Relaxed point defects in AlMgITe2 (I-42d)

Each is one defect in a periodic cell, named by the atoms that it adds and removes. Nearby atoms may have rearranged, and its site needn't be the most stable one. Unless it was free, the lattice is the bulk crystal's, which may come from another functional.

Ge in place of one Al atom (Al35GeI36Mg36Te72, charge +1), relaxed in r2SCAN+rVV10:
180
Lattice="17.9826 0 0 0 17.9826 0 8.9913 8.9913 18.9274" pbc="T T T"
Al -0.001 0.002 -0.001
Al 2.993 2.994 -0.001
Al 14.988 2.996 0.002
Al 12.004 5.972 0.026
Al 17.983 5.987 0.007
Al 2.979 8.988 0.003
Ge 8.991 8.993 -0.001
Al 14.999 8.996 0.004
Al 5.977 12.011 0.026
Al 17.979 11.995 0.006
Al 2.992 14.99 0.002
Te 1.636 1.363 1.583
Te 7.627 1.362 1.572
Te 13.615 1.372 1.576
Te 4.369 4.642 1.583
Te 10.349 4.633 1.577
Te 16.338 4.635 1.582
Te 1.632 7.36 1.585
Te 7.647 7.37 1.583
Te 13.617 7.362 1.577
Te 4.365 10.619 1.576
Te 10.33 10.612 1.59
Te 16.346 10.626 1.585
Te 1.64 13.349 1.58
Te 13.613 13.341 1.583
Te 7.633 13.351 1.577
Te 4.365 16.614 1.577
Te 10.354 16.623 1.571
Te 16.342 16.622 1.582
Mg 5.987 2.982 3.098
Mg 11.988 2.993 3.111
Mg 17.982 3 3.102
Mg 11.99 8.942 3.135
Mg 5.99 9.038 3.135
Mg 17.981 8.993 3.112
Mg 5.993 14.991 3.11
Mg 11.993 15.003 3.099
Mg 17.979 14.985 3.1
I 7.598 4.547 4.676
I 13.6 4.508 4.724
I 19.608 4.501 4.726
I 4.403 7.48 4.708
I 10.354 7.488 4.749
I 16.359 7.49 4.731
I 7.623 10.498 4.747
I 13.576 10.499 4.707
I 19.606 10.494 4.728
I 10.383 13.438 4.679
I 4.379 13.479 4.723
I 16.358 13.483 4.729
I 7.618 16.49 4.724
I 13.609 16.486 4.734
I 19.594 16.487 4.724
I 4.372 19.479 4.73
I 10.361 19.477 4.725
I 16.371 19.48 4.731
Mg 5.997 5.994 6.39
Mg 11.991 5.983 6.387
Mg 17.984 5.994 6.369
Mg 5.988 12.002 6.387
Mg 11.985 11.989 6.39
Mg 17.982 11.989 6.368
Mg 5.994 17.98 6.369
Mg 11.987 17.987 6.368
Mg 17.985 17.983 6.37
Te 4.355 4.357 7.884
Te 10.344 4.357 7.888
Te 16.347 4.359 7.88
Te 7.631 7.63 7.894
Te 13.623 7.631 7.884
Te 19.618 7.63 7.884
Te 4.358 10.353 7.885
Te 10.348 10.351 7.891
Te 16.347 10.356 7.884
Te 7.637 13.628 7.884
Te 13.624 13.625 7.887
Te 19.615 13.622 7.882
Te 4.357 16.346 7.881
Te 16.347 16.35 7.879
Te 10.353 16.352 7.88
Te 7.629 19.616 7.882
Te 13.621 19.619 7.883
Te 19.619 19.619 7.88
Al 8.991 5.994 9.473
Al 14.989 5.995 9.46
Al 20.98 5.998 9.465
Al 5.992 8.994 9.47
Al 11.987 8.988 9.469
Al 17.982 8.993 9.464
Al 8.988 11.99 9.469
Al 14.984 11.986 9.466
Al 20.975 11.988 9.463
Al 5.995 14.989 9.461
Al 11.984 14.989 9.464
Al 17.979 14.985 9.459
Al 8.991 17.984 9.464
Al 14.983 17.983 9.457
Al 20.98 17.985 9.457
Al 5.996 20.979 9.463
Al 11.985 20.978 9.464
Al 17.984 20.981 9.458
Te 10.627 7.354 11.049
Te 16.623 7.352 11.043
Te 22.613 7.357 11.048
Te 7.354 10.63 11.048
Te 13.349 10.625 11.046
Te 19.342 10.63 11.047
Te 16.622 13.35 11.043
Te 22.618 13.347 11.039
Te 10.627 13.35 11.044
Te 7.353 16.625 11.044
Te 13.345 16.631 11.04
Te 19.342 16.625 11.036
Te 10.627 19.342 11.047
Te 16.622 19.342 11.036
Te 22.62 19.336 11.04
Te 7.351 22.617 11.046
Te 13.347 22.621 11.039
Te 19.341 22.619 11.042
Mg 14.973 14.983 12.538
Mg 20.981 14.988 12.535
Mg 14.985 20.981 12.536
Mg 20.99 20.984 12.537
Mg 8.99 8.991 12.558
Mg 14.985 8.987 12.555
Mg 20.98 8.996 12.558
Mg 8.993 14.989 12.554
Mg 8.987 20.979 12.554
I 7.494 7.375 14.199
I 13.491 7.367 14.2
I 19.485 7.374 14.2
I 10.487 10.609 14.196
I 16.482 10.609 14.194
I 22.47 10.619 14.203
I 7.497 13.372 14.197
I 13.503 13.372 14.205
I 19.498 13.392 14.22
I 10.482 16.611 14.203
I 16.477 16.617 14.18
I 22.428 16.592 14.247
I 19.492 19.349 14.182
I 7.495 19.355 14.197
I 13.539 19.379 14.25
I 10.488 22.598 14.19
I 16.471 22.575 14.223
I 22.461 22.593 14.204
Mg 11.991 8.995 15.822
Mg 17.983 8.994 15.819
Mg 23.972 8.99 15.824
Mg 11.982 14.983 15.814
Mg 17.937 14.981 15.789
Mg 23.993 14.984 15.828
Mg 11.968 20.984 15.827
Mg 18.029 20.984 15.789
Mg 23.982 20.982 15.814
Te 13.625 10.636 17.347
Te 19.615 10.628 17.345
Te 25.606 10.629 17.343
Te 10.36 13.356 17.349
Te 16.354 13.356 17.347
Te 22.334 13.362 17.342
Te 13.619 16.627 17.349
Te 19.603 16.639 17.341
Te 16.363 19.326 17.339
Te 13.626 22.603 17.344
Te 25.603 22.61 17.35
Te 10.358 25.341 17.343
Te 16.352 25.343 17.344
Te 22.336 25.33 17.345
Te 25.612 16.619 17.358
Te 10.348 19.346 17.356
Te 22.344 19.343 17.351
Te 19.608 22.608 17.35
Al 14.979 8.992 18.922
Al 20.984 8.992 18.921
Al 17.985 11.976 18.925
Al 14.961 14.969 18.897
Al 20.999 20.996 18.902
Al 17.978 23.992 18.925
Al 23.977 23.982 18.925

Ge in place of one Al atom (Al35GeI36Mg36Te72, charge -1), relaxed in r2SCAN+rVV10:
180
Lattice="17.9826 0 0 0 17.9826 0 8.9913 8.9913 18.9274" pbc="T T T"
Al 5.985 0.006 0.005
Al 17.98 0.001 0
Al 2.965 2.977 0.003
Al 8.987 3 0.01
Al 15.011 2.972 0.002
Al 2.961 15.011 0.001
Al 8.986 14.984 0.012
Al 15.008 15.013 0.004
Al 11.987 17.978 0.005
Al 5.965 5.959 0.055
Al 12.009 12.029 0.068
Te 1.617 1.349 1.585
Te 13.636 1.344 1.584
Te 7.621 1.362 1.589
Te 4.295 4.583 1.59
Te 10.374 4.627 1.566
Te 16.354 4.624 1.579
Te 1.628 7.36 1.571
Te 13.615 7.352 1.559
Te 4.354 10.634 1.561
Te 16.336 10.627 1.569
Te 1.615 13.36 1.578
Te 7.596 13.356 1.563
Te 13.681 13.409 1.595
Te 4.338 16.638 1.583
Te 10.353 16.622 1.592
Te 16.358 16.638 1.584
Te 7.532 7.183 1.699
Te 10.45 10.817 1.725
Mg 5.982 3.002 3.096
Mg 11.993 2.993 3.079
Mg 17.98 2.998 3.094
Mg 5.957 8.937 3.057
Mg 17.971 8.993 3.076
Mg 12.023 9.05 3.066
Mg 5.981 14.989 3.078
Mg 11.993 14.985 3.102
Mg 17.977 14.99 3.094
I 13.599 4.483 4.74
I 19.591 4.486 4.743
I 10.397 7.516 4.707
I 16.365 7.491 4.728
I 7.581 10.466 4.704
I 19.588 10.488 4.722
I 4.376 13.497 4.739
I 16.37 13.5 4.745
I 7.59 16.484 4.736
I 13.61 16.488 4.748
I 19.596 16.481 4.74
I 4.369 19.478 4.742
I 10.386 19.479 4.736
I 16.367 19.484 4.744
I 7.606 4.427 4.796
I 4.329 7.498 4.774
I 13.653 10.482 4.787
I 10.372 13.563 4.809
Mg 5.984 5.995 6.348
Mg 11.98 6.008 6.347
Mg 5.999 11.974 6.345
Mg 17.978 5.996 6.363
Mg 11.993 11.987 6.353
Mg 17.984 11.988 6.361
Mg 5.988 17.987 6.373
Mg 11.991 17.981 6.375
Mg 17.982 17.981 6.371
Te 4.358 4.363 7.884
Te 10.359 4.365 7.883
Te 16.347 4.361 7.886
Te 7.622 7.623 7.874
Te 13.62 7.625 7.884
Te 19.611 7.626 7.883
Te 4.358 10.356 7.88
Te 10.354 10.356 7.878
Te 16.351 10.357 7.884
Te 7.62 13.614 7.882
Te 13.618 13.618 7.89
Te 19.613 13.619 7.887
Te 4.355 16.353 7.89
Te 10.356 16.353 7.896
Te 16.35 16.355 7.899
Te 7.625 19.615 7.894
Te 13.62 19.612 7.896
Te 19.614 19.613 7.893
Al 8.986 5.995 9.456
Al 14.982 5.995 9.463
Al 20.975 5.992 9.46
Al 5.992 8.988 9.455
Al 11.986 8.994 9.458
Al 17.981 8.991 9.46
Al 8.991 11.987 9.457
Al 14.986 11.989 9.462
Al 20.979 11.985 9.463
Al 5.992 14.983 9.462
Al 11.991 14.984 9.47
Al 17.985 14.984 9.472
Al 8.989 17.984 9.469
Al 14.986 17.985 9.48
Al 20.976 17.981 9.476
Al 5.986 20.982 9.467
Al 11.985 20.983 9.469
Al 17.978 20.981 9.47
Te 10.62 7.358 11.034
Te 16.618 7.359 11.038
Te 22.608 7.357 11.036
Te 7.356 10.623 11.035
Te 13.352 10.625 11.038
Te 19.344 10.622 11.038
Te 16.616 13.349 11.043
Te 22.613 13.348 11.037
Te 10.618 13.351 11.043
Te 7.354 16.621 11.041
Te 10.621 19.345 11.046
Te 7.357 22.616 11.041
Te 13.351 22.618 11.041
Te 19.343 22.618 11.044
Te 13.356 16.613 11.053
Te 19.346 16.617 11.054
Te 16.618 19.35 11.054
Te 22.604 19.354 11.05
Mg 8.989 8.991 12.556
Mg 14.983 8.99 12.558
Mg 20.978 8.991 12.559
Mg 8.988 14.988 12.561
Mg 15 14.988 12.582
Mg 20.977 14.973 12.571
Mg 8.984 20.979 12.563
Mg 14.984 20.991 12.575
Mg 20.957 20.975 12.582
I 19.476 13.309 14.136
I 22.535 16.597 14.128
I 13.419 19.368 14.126
I 16.487 22.654 14.14
I 7.489 7.372 14.183
I 13.468 7.387 14.183
I 19.477 7.385 14.196
I 10.489 10.611 14.181
I 16.485 10.597 14.19
I 22.495 10.595 14.181
I 7.495 13.372 14.191
I 13.474 13.371 14.19
I 10.485 16.593 14.203
I 16.507 16.564 14.228
I 7.48 19.385 14.208
I 19.446 19.398 14.225
I 10.484 22.596 14.185
I 22.476 22.597 14.19
Mg 11.976 8.993 15.832
Mg 17.978 8.991 15.844
Mg 23.983 8.99 15.833
Mg 23.96 14.977 15.833
Mg 11.993 20.988 15.834
Mg 18.037 14.925 15.859
Mg 11.988 14.981 15.852
Mg 17.919 21.031 15.865
Mg 23.956 20.991 15.859
Te 19.788 16.507 17.209
Te 16.159 19.45 17.207
Te 13.6 10.619 17.35
Te 25.626 10.616 17.344
Te 10.334 13.344 17.345
Te 22.392 13.283 17.342
Te 25.593 16.626 17.336
Te 10.357 19.343 17.339
Te 25.62 22.626 17.345
Te 13.563 22.682 17.34
Te 22.353 25.349 17.348
Te 10.332 25.351 17.342
Te 19.613 10.622 17.356
Te 16.338 13.335 17.367
Te 13.626 16.594 17.366
Te 22.321 19.374 17.371
Te 19.614 22.625 17.372
Te 16.343 25.346 17.358
Al 21.001 14.949 18.87
Al 26.963 14.995 18.919
Al 12 17.984 18.921
Ge 17.982 17.993 18.925
Al 23.95 17.983 18.919
Al 8.986 20.974 18.919
Al 14.95 21.015 18.867

Ge in place of one Al atom (Al35GeI36Mg36Te72, atomic moments summing to 0.6 μB), relaxed in r2SCAN+rVV10:
180
Lattice="17.9826 0 0 0 17.9826 0 8.9913 8.9913 18.9274" pbc="T T T"
Al 5.988 0.004 0.001
Al 11.993 0 0
Al 17.981 0.003 0.001
Al 2.979 2.982 0.004
Al 8.99 2.988 0.006
Al 15.005 2.98 0.003
Al 5.97 5.972 0.015
Al 17.98 5.995 0.002
Al 3.001 8.992 -0.001
Al 14.979 8.991 0.002
Al 12.008 12.014 0.021
Al 17.982 11.991 0.002
Al 2.975 15.005 0.001
Al 8.989 14.997 0.008
Al 15 15.004 0.005
Te 1.625 1.355 1.584
Te 7.622 1.36 1.581
Te 13.628 1.359 1.579
Te 4.337 4.608 1.583
Te 10.366 4.625 1.568
Te 16.347 4.631 1.579
Te 7.588 7.278 1.636
Te 1.633 7.362 1.576
Te 13.618 7.353 1.573
Te 4.359 10.632 1.569
Te 16.348 10.623 1.577
Te 10.388 10.708 1.641
Te 1.634 13.355 1.578
Te 7.61 13.358 1.566
Te 13.642 13.38 1.584
Te 4.355 16.625 1.576
Te 10.359 16.627 1.582
Te 16.356 16.631 1.583
Mg 5.987 2.99 3.099
Mg 11.993 2.991 3.096
Mg 17.981 2.998 3.096
Mg 5.977 8.987 3.092
Mg 12.004 9.002 3.096
Mg 17.981 8.991 3.096
Mg 5.988 14.993 3.096
Mg 11.993 14.998 3.102
Mg 17.983 14.988 3.096
I 7.603 4.484 4.739
I 13.599 4.493 4.737
I 19.596 4.492 4.737
I 4.369 7.493 4.743
I 10.38 7.501 4.724
I 16.368 7.491 4.732
I 7.602 10.481 4.726
I 13.612 10.496 4.744
I 19.597 10.491 4.729
I 4.383 13.488 4.733
I 10.38 13.497 4.74
I 16.372 13.491 4.738
I 7.604 16.487 4.735
I 13.607 16.487 4.745
I 19.593 16.484 4.737
I 4.376 19.475 4.739
I 10.378 19.479 4.736
I 16.375 19.481 4.738
Mg 5.992 5.995 6.37
Mg 11.987 5.998 6.369
Mg 17.982 5.994 6.37
Mg 5.995 11.986 6.367
Mg 11.99 11.989 6.375
Mg 17.985 11.987 6.369
Mg 5.992 17.983 6.376
Mg 11.99 17.984 6.376
Mg 17.984 17.982 6.375
Te 4.358 4.36 7.886
Te 10.352 4.361 7.884
Te 16.347 4.36 7.886
Te 7.628 7.627 7.888
Te 13.623 7.63 7.886
Te 19.617 7.629 7.886
Te 4.359 10.352 7.883
Te 10.352 10.354 7.887
Te 16.349 10.354 7.884
Te 7.63 13.621 7.884
Te 13.625 13.621 7.891
Te 19.616 13.62 7.889
Te 4.358 16.349 7.891
Te 10.356 16.35 7.891
Te 16.35 16.35 7.892
Te 7.628 19.616 7.891
Te 13.621 19.615 7.894
Te 19.615 19.616 7.892
Al 8.99 5.993 9.463
Al 14.985 5.996 9.462
Al 20.978 5.996 9.463
Al 5.992 8.991 9.463
Al 11.988 8.991 9.463
Al 17.982 8.992 9.462
Al 8.989 11.987 9.463
Al 14.987 11.985 9.464
Al 20.98 11.984 9.462
Al 5.996 14.984 9.463
Al 11.991 14.986 9.467
Al 17.984 14.986 9.467
Al 8.99 17.982 9.467
Al 14.986 17.983 9.469
Al 20.979 17.983 9.468
Al 5.991 20.981 9.467
Al 11.985 20.981 9.465
Al 17.981 20.982 9.467
Te 10.622 7.359 11.039
Te 16.62 7.357 11.038
Te 22.611 7.358 11.04
Te 7.357 10.624 11.04
Te 13.352 10.625 11.04
Te 19.346 10.624 11.04
Te 16.62 13.349 11.04
Te 22.616 13.347 11.036
Te 10.622 13.351 11.039
Te 7.353 16.622 11.043
Te 13.353 16.62 11.046
Te 19.348 16.619 11.046
Te 10.625 19.344 11.043
Te 16.618 19.348 11.046
Te 22.611 19.346 11.046
Te 7.356 22.617 11.042
Te 13.349 22.618 11.038
Te 19.344 22.619 11.042
Mg 8.99 8.992 12.558
Mg 14.985 8.99 12.555
Mg 20.98 8.993 12.557
Mg 8.991 14.987 12.557
Mg 14.988 14.982 12.562
Mg 20.984 14.98 12.555
Mg 8.988 20.98 12.557
Mg 14.983 20.987 12.556
Mg 20.975 20.983 12.563
I 7.491 7.376 14.192
I 13.482 7.382 14.192
I 19.483 7.381 14.196
I 10.491 10.607 14.19
I 16.487 10.601 14.19
I 22.485 10.601 14.191
I 19.489 13.345 14.175
I 7.499 13.37 14.194
I 13.484 13.37 14.197
I 10.487 16.599 14.2
I 16.497 16.58 14.207
I 22.485 16.596 14.19
I 7.492 19.369 14.199
I 13.48 19.373 14.191
I 19.468 19.382 14.209
I 10.487 22.599 14.187
I 16.479 22.621 14.177
I 22.48 22.596 14.196
Mg 11.985 8.994 15.83
Mg 17.982 8.992 15.832
Mg 23.979 8.989 15.833
Mg 17.996 14.945 15.829
Mg 11.986 14.983 15.837
Mg 23.981 14.98 15.832
Mg 11.979 20.987 15.831
Mg 17.971 21.017 15.83
Mg 23.975 20.984 15.838
Te 25.62 10.62 17.345
Te 19.701 16.567 17.274
Te 16.264 19.397 17.274
Te 13.591 22.646 17.346
Te 10.344 25.353 17.346
Te 13.613 10.626 17.353
Te 19.614 10.621 17.353
Te 10.35 13.348 17.352
Te 16.347 13.344 17.363
Te 22.372 13.323 17.351
Te 13.627 16.611 17.355
Te 25.605 16.621 17.353
Te 10.356 19.347 17.354
Te 22.337 19.357 17.362
Te 19.615 22.622 17.367
Te 25.611 22.619 17.354
Te 16.351 25.347 17.355
Te 22.347 25.338 17.352
Al 21 14.959 18.911
Ge 17.982 17.983 18.916
Al 14.961 21.008 18.906

Ge in place of one Al atom (Al15GeI16Mg16Te32, charge +1), relaxed in HSE06:
80
Lattice="0 11.9884 0 11.9884 5.9942 0 2.9971 -2.9971 -18.9274" pbc="T T T"
Al 9.006 2.985 -18.905
Al 14.963 3.011 -18.901
Te 4.636 -1.638 -17.362
Te 7.35 1.64 -17.362
Te 4.654 4.38 -17.361
Te 10.631 4.369 -17.363
Te 7.329 7.608 -17.361
Te 13.337 13.616 -17.36
Te 13.36 7.637 -17.347
Te 10.611 10.351 -17.348
Mg 2.997 -0.009 -15.822
Mg 2.986 6.038 -15.802
Mg 8.999 5.953 -15.8
Mg 8.987 12.002 -15.821
I 4.596 1.552 -14.252
I 7.388 10.435 -14.256
I 7.385 4.479 -14.192
I 13.39 4.49 -14.196
I 4.604 7.511 -14.193
I 10.577 7.515 -14.229
I 13.404 10.466 -14.228
I 10.589 13.493 -14.198
Mg 3.002 2.996 -12.523
Mg 8.996 2.991 -12.518
Mg 2.994 8.995 -12.517
Mg 8.988 8.994 -12.527
Te 7.351 1.355 -11.033
Te 4.637 4.633 -11.026
Te 10.631 4.637 -11.034
Te 7.354 7.353 -11.033
Te 13.345 7.357 -11.032
Te 4.639 10.634 -11.034
Te 10.632 10.629 -11.036
Te 13.344 13.345 -11.03
Al 2.997 0.002 -9.465
Al 5.996 2.995 -9.461
Al 2.995 5.993 -9.461
Al 8.992 5.993 -9.463
Al 5.995 8.994 -9.466
Al 11.985 8.991 -9.462
Al 8.992 11.987 -9.465
Al 11.986 14.986 -9.465
Te 4.354 1.643 -7.894
Te 1.637 4.35 -7.894
Te 7.634 4.356 -7.891
Te 4.355 7.637 -7.899
Te 10.348 7.632 -7.89
Te 1.64 10.346 -7.899
Te 7.634 10.347 -7.896
Te 10.346 13.631 -7.897
Mg 5.991 5.998 -6.407
Mg 11.993 5.992 -6.405
Mg 6.001 11.994 -6.409
Mg 11.978 11.983 -6.408
I 1.48 1.589 -4.703
I 4.512 4.414 -4.704
I 10.543 4.402 -4.678
I 1.484 7.603 -4.745
I 7.442 7.586 -4.68
I 4.509 10.38 -4.742
I 10.506 10.383 -4.721
I 7.479 13.589 -4.724
Mg 2.955 5.992 -3.127
Mg 8.991 5.994 -3.095
Mg 3.034 11.992 -3.131
Mg 8.99 11.986 -3.116
Te 1.363 4.366 -1.569
Te 7.344 4.366 -1.575
Te 10.635 7.625 -1.573
Te 4.612 7.662 -1.569
Te 1.379 10.329 -1.567
Te 7.365 10.348 -1.571
Te 4.622 13.615 -1.566
Te 10.61 13.627 -1.569
Al 2.994 3 -0.003
Ge 2.993 8.992 0
Al 9.008 8.999 0.001
Al 6.013 11.999 -0.024
Al 11.964 11.978 -0.025
Al 8.969 14.98 0
